Relaxed surfaces of CaVO3 (Pnma)

Miller indices refer to the conventional cell with roughly a = 5.4 Å, b = 7.6 Å, c = 5.3 Å. A slab's termination, or an adsorbate's site, needn't be the most stable one. Unless it was free, the lattice is the bulk crystal's, which may come from another functional.

A (121) slab (12 Ca, 36 O and 12 V atoms, net moment 2 μB), relaxed in r2SCAN+U with the first 16 atoms held:
60
Lattice="7.494 0 0 -0.0088 10.7223 0 0 0 22.7839" pbc="T T F"
O 3.689 1.792 6.429
O 3.813 7.144 6.379
O 7.341 9.341 6.404
O 7.363 3.988 6.479
O 1.957 5.296 7.139
Ca 1.847 2.912 7.275
O 1.849 0.017 7.39
V 3.63 5.778 7.382
Ca 5.691 8.053 7.436
Ca 1.962 8.384 7.365
V 7.384 10.7 7.425
V 3.678 0.415 7.477
O 5.736 0.651 7.495
Ca 5.53 2.963 7.462
V 7.483 5.343 7.543
O 5.57 5.528 7.685
O 0.218 7.115 8.219
O 3.994 9.383 8.193
O 0.308 1.851 8.587
O 3.573 3.836 8.598
O 3.529 6.599 9.016
O 3.568 1.246 9.099
O 7.322 9.873 9.069
O 0.145 4.539 9.177
Ca 5.575 0.373 9.914
O 5.691 2.923 9.932
Ca 1.71 0.283 10.012
O 5.603 8.001 10
V 3.742 8.19 10.028
O 1.943 8.588 9.97
V 0.021 2.869 10.108
V 3.728 2.886 10.149
Ca 5.604 5.573 10.099
V 0.029 8.232 10.051
Ca 1.976 5.46 10.234
O 1.818 2.939 10.537
O 3.887 4.511 11.142
O 0.177 6.628 11.145
O 3.998 9.873 11.07
O 7.299 1.245 11.19
O 3.594 7.224 11.613
O 3.942 1.824 11.666
O 7.428 9.294 11.991
O 7.402 3.936 12.18
O 2.015 0.338 12.533
V 3.773 10.627 12.589
V 7.482 0.305 12.728
V 7.432 5.718 12.744
O 5.527 5.809 12.735
Ca 1.789 8.059 12.731
Ca 5.55 8.108 12.728
V 3.734 5.242 12.799
O 1.974 5.516 12.847
Ca 5.666 2.68 12.946
Ca 1.892 2.797 12.873
O 5.475 0.269 13.043
O 3.606 9.266 13.592
O 3.878 3.815 13.791
O 0.13 1.509 13.917
O 0.039 7.006 13.868

A (121) slab with O2H added as an adsorbate (12 Ca, 1 H, 38 O and 12 V atoms, net moment 3 μB), relaxed in r2SCAN+U with the first 16 atoms held:
63
Lattice="7.494 0 0 -0.0088 10.7223 0 0 0 22.7839" pbc="T T F"
O 3.689 1.792 6.429
O 3.813 7.144 6.379
O 7.341 9.341 6.404
O 7.363 3.988 6.479
O 1.957 5.296 7.139
Ca 1.847 2.912 7.275
O 1.849 0.017 7.39
V 3.63 5.778 7.382
Ca 5.691 8.053 7.436
Ca 1.962 8.384 7.365
V 7.384 10.7 7.425
V 3.678 0.415 7.477
O 5.736 0.651 7.495
Ca 5.53 2.963 7.462
V 7.483 5.343 7.543
O 5.57 5.528 7.685
O 4.004 9.397 8.148
O 0.212 7.1 8.21
O 0.264 1.909 8.615
O 3.582 3.843 8.56
O 3.548 6.584 9.023
O 3.571 1.251 9.083
O 7.342 9.913 9.092
O 0.158 4.505 9.175
Ca 5.553 0.346 9.921
O 5.683 2.898 9.874
O 1.946 8.585 9.899
Ca 1.765 0.252 10.037
O 5.596 8.032 9.99
V 0.027 2.885 10.092
V 3.74 2.914 10.124
Ca 5.575 5.571 10.148
V 0.035 8.235 10.073
V 3.739 8.176 10.051
Ca 2.022 5.466 10.292
O 1.832 2.909 10.438
O 3.924 9.892 11.037
O 7.319 1.265 11.129
O 0.207 6.639 11.125
O 3.867 4.454 11.178
O 3.923 1.836 11.629
O 3.557 7.21 11.607
O 7.366 3.863 11.852
O 7.452 9.284 12.118
O 2.007 0.404 12.513
O 5.598 5.699 12.573
V 3.771 10.676 12.554
V 7.489 0.327 12.699
V 0.005 5.674 12.671
Ca 5.661 2.716 12.83
Ca 1.894 2.84 12.775
O 1.887 5.327 12.778
O 5.488 0.326 12.947
V 3.797 5.249 12.947
Ca 1.845 8.004 12.946
Ca 5.483 7.983 13.015
O 3.617 9.384 13.608
O 0.1 1.607 13.827
O 3.863 3.782 13.798
O 7.484 6.881 13.874
O 3.961 6.594 14.319
O 2.747 7.082 14.979
H 2.288 6.257 15.198

A (121) slab with OH added as an adsorbate (12 Ca, 1 H, 37 O and 12 V atoms, net moment 1 μB), relaxed in r2SCAN+U with the first 16 atoms held:
62
Lattice="7.494 0 0 -0.0088 10.7223 0 0 0 22.7839" pbc="T T F"
O 3.689 1.792 6.429
O 3.813 7.144 6.379
O 7.341 9.341 6.404
O 7.363 3.988 6.479
O 1.957 5.296 7.139
Ca 1.847 2.912 7.275
O 1.849 0.017 7.39
V 3.63 5.778 7.382
Ca 5.691 8.053 7.436
Ca 1.962 8.384 7.365
V 7.384 10.7 7.425
V 3.678 0.415 7.477
O 5.736 0.651 7.495
Ca 5.53 2.963 7.462
V 7.483 5.343 7.543
O 5.57 5.528 7.685
O 0.197 7.104 8.196
O 4.014 9.402 8.164
O 0.321 1.822 8.57
O 3.568 3.833 8.603
O 3.585 6.572 9.038
O 7.271 9.843 9.02
O 3.544 1.233 9.131
O 0.108 4.516 9.157
O 1.941 8.564 9.844
O 5.661 2.817 9.909
Ca 5.585 0.317 9.984
V 0.027 8.286 10.039
Ca 1.695 0.222 10.072
V 0.005 2.812 10.087
V 3.725 2.878 10.127
Ca 5.654 5.576 10.065
O 5.564 8.008 10.09
V 3.715 8.147 10.118
Ca 2.011 5.422 10.155
O 1.794 3.015 10.513
O 3.952 4.514 11.126
O 0.215 6.609 11.074
O 3.871 9.89 11.086
O 7.374 1.249 11.189
O 3.356 7.192 11.72
O 3.825 1.87 11.755
O -0.007 9.338 11.753
O 7.153 4.022 12.066
O 1.824 5.248 12.638
V 0.133 5.701 12.559
O 5.563 6.057 12.638
V 3.77 10.67 12.607
O 2.011 0.285 12.685
V 3.888 5.433 12.69
Ca 1.885 2.887 12.798
O 5.508 0.333 12.915
V 7.492 0.337 12.875
Ca 5.582 2.719 12.927
Ca 1.717 8.401 13.03
Ca 5.837 8.333 13.053
O 3.75 9.338 13.679
O 0.092 1.726 13.844
O 3.865 4.102 13.771
O 0.131 6.822 13.833
O 0.029 9.597 14.272
H -0.004 9.939 15.17

A (121) slab with OH added as an adsorbate (12 Ca, 1 H, 37 O and 12 V atoms, net moment 1 μB), relaxed in r2SCAN+U with the first 16 atoms held:
62
Lattice="7.494 0 0 -0.0088 10.7223 0 0 0 22.7839" pbc="T T F"
O 3.689 1.792 6.429
O 3.813 7.144 6.379
O 7.341 9.341 6.404
O 7.363 3.988 6.479
O 1.957 5.296 7.139
Ca 1.847 2.912 7.275
O 1.849 0.017 7.39
V 3.63 5.778 7.382
Ca 5.691 8.053 7.436
Ca 1.962 8.384 7.365
V 7.384 10.7 7.425
V 3.678 0.415 7.477
O 5.736 0.651 7.495
Ca 5.53 2.963 7.462
V 7.483 5.343 7.543
O 5.57 5.528 7.685
O 0.198 7.097 8.212
O 4.004 9.398 8.164
O 0.336 1.835 8.598
O 3.579 3.837 8.612
O 3.571 6.57 9.036
O 7.298 9.863 9.046
O 3.542 1.23 9.132
O 0.107 4.528 9.171
O 5.671 2.83 9.92
O 1.926 8.563 9.855
Ca 5.602 0.307 9.986
Ca 5.678 5.635 10.043
O 5.571 8.036 10.032
Ca 1.675 0.217 10.06
V 0.01 2.83 10.106
V 3.72 2.841 10.113
V 3.719 8.166 10.087
V 0.023 8.263 10.062
Ca 1.953 5.484 10.194
O 1.816 3.036 10.534
O 3.978 4.535 11.133
O 0.184 6.654 11.139
O 3.865 9.897 11.079
O 7.362 1.269 11.228
O 3.392 7.176 11.642
O 3.869 1.884 11.727
O 7.477 9.353 11.786
O 7.257 4.003 12.097
V 3.814 5.356 12.632
V 3.768 10.631 12.62
O 2.037 0.35 12.683
V 0.005 5.714 12.699
O 5.443 6.07 12.742
Ca 1.869 2.87 12.816
O 1.976 5.369 12.765
V 0.045 0.298 12.889
Ca 5.674 2.643 12.871
O 5.495 0.271 12.972
Ca 1.706 8.249 12.953
Ca 5.857 8.364 13.181
O 3.692 9.272 13.645
O 3.966 4.033 13.692
O 0.097 1.68 13.883
O 0.095 6.834 13.965
O 0.125 9.583 14.288
H 0.196 9.938 15.177

A (121) slab with O2H added as an adsorbate (12 Ca, 1 H, 38 O and 12 V atoms, net moment 1 μB), relaxed in r2SCAN+U with the first 16 atoms held:
63
Lattice="7.494 0 0 -0.0088 10.7223 0 0 0 22.7839" pbc="T T F"
O 3.689 1.792 6.429
O 3.813 7.144 6.379
O 7.341 9.341 6.404
O 7.363 3.988 6.479
O 1.957 5.296 7.139
Ca 1.847 2.912 7.275
O 1.849 0.017 7.39
V 3.63 5.778 7.382
Ca 5.691 8.053 7.436
Ca 1.962 8.384 7.365
V 7.384 10.7 7.425
V 3.678 0.415 7.477
O 5.736 0.651 7.495
Ca 5.53 2.963 7.462
V 7.483 5.343 7.543
O 5.57 5.528 7.685
O 0.195 7.101 8.213
O 4.002 9.39 8.191
O 0.33 1.837 8.59
O 3.586 3.839 8.601
O 3.59 6.581 9.03
O 7.302 9.869 9.048
O 3.538 1.23 9.126
O 0.096 4.529 9.167
O 5.665 2.815 9.934
O 1.923 8.544 9.856
Ca 5.6 0.306 10.006
Ca 5.677 5.646 10.045
Ca 1.668 0.216 10.076
V 0.009 2.827 10.107
V 3.714 2.841 10.106
O 5.589 8.072 10.063
V 3.731 8.193 10.064
V 0.034 8.278 10.07
Ca 1.953 5.488 10.166
O 1.814 3.05 10.512
O 3.967 4.534 11.12
O 0.189 6.655 11.119
O 3.802 9.924 11.083
O 7.386 1.262 11.224
O 3.451 7.179 11.632
O 3.835 1.89 11.72
O 0.039 9.358 11.806
O 7.264 4.017 12.058
V 3.815 5.358 12.619
V 3.747 10.638 12.641
V 0.012 5.724 12.684
O 5.458 6.026 12.727
O 2.039 0.357 12.819
Ca 5.659 2.677 12.835
Ca 1.861 2.879 12.802
O 1.975 5.418 12.757
O 5.496 0.3 12.936
V 7.487 0.318 12.948
Ca 1.772 8.175 12.887
Ca 5.837 8.332 13.091
O 3.731 9.265 13.634
O 3.938 4.032 13.677
O 0.088 1.762 13.846
O 0.062 6.902 13.902
O 7.256 9.792 14.433
O 1.034 9.281 14.94
H 1.47 10.098 15.221
